Relaxed crystal structures

NbSi2N4 (R3m), relaxed in r2SCAN:
{"group": "R3m", "cell": {"a": 2.948, "c": 30.775}, "sites": [["Nb", "3a", 0, 0, 0], ["Si", "3a", 0, 0, 0.4307], ["Si", "3a", 0, 0, 0.2359], ["N", "3a", 0, 0, 0.3743], ["N", "3a", 0, 0, 0.2923], ["N", "3a", 0, 0, 0.7795], ["N", "3a", 0, 0, 0.5537]]}

Sc4TiN5 (I4/m), relaxed in r2SCAN:
{"group": "I4/m", "cell": {"a": 7.021, "c": 4.447}, "sites": [["Ti", "2a", 0, 0, 0], ["Sc", "8h", 0.2009, 0.4001, 0], ["N", "2b", 0, 0, 0.5], ["N", "8h", 0.2907, 0.0966, 0]]}

Sc4NbN5 (I4/m), relaxed in r2SCAN:
{"group": "I4/m", "cell": {"a": 7.066, "c": 4.457}, "sites": [["Nb", "2a", 0, 0, 0], ["Sc", "8h", 0.2006, 0.402, 0], ["N", "2b", 0, 0, 0.5], ["N", "8h", 0.2948, 0.0992, 0]]}

ScTiN2 (P4/mmm), relaxed in r2SCAN:
{"group": "P4/mmm", "cell": {"a": 3.09, "c": 4.353}, "sites": [["Sc", "1a", 0, 0, 0], ["Ti", "1d", 0.5, 0.5, 0.5], ["N", "1c", 0.5, 0.5, 0], ["N", "1b", 0, 0, 0.5]]}

Sc2TiN3 (C2/m), relaxed in r2SCAN:
{"group": "C2/m", "cell": {"a": 5.389, "b": 9.331, "c": 5.4, "beta": 109.41}, "sites": [["Ti", "4g", 0, 0.1662, 0], ["Sc", "2b", 0, 0.5, 0], ["Sc", "2c", 0, 0, 0.5], ["Sc", "4h", 0, 0.6666, 0.5], ["N", "4i", 0.2383, 0, 0.2393], ["N", "8j", 0.2508, 0.3294, 0.2399]]}

MgTi2N3 (C2/m), relaxed in PBEsol:
{"group": "C2/m", "cell": {"a": 5.171, "b": 8.947, "c": 5.197, "beta": 109.4}, "sites": [["Mg", "4g", 0, 0.1664, 0], ["Ti", "2b", 0, 0.5, 0], ["Ti", "2c", 0, 0, 0.5], ["Ti", "4h", 0, 0.6685, 0.5], ["N", "4i", 0.2604, 0, 0.2598], ["N", "8j", 0.249, 0.3369, 0.2577]]}
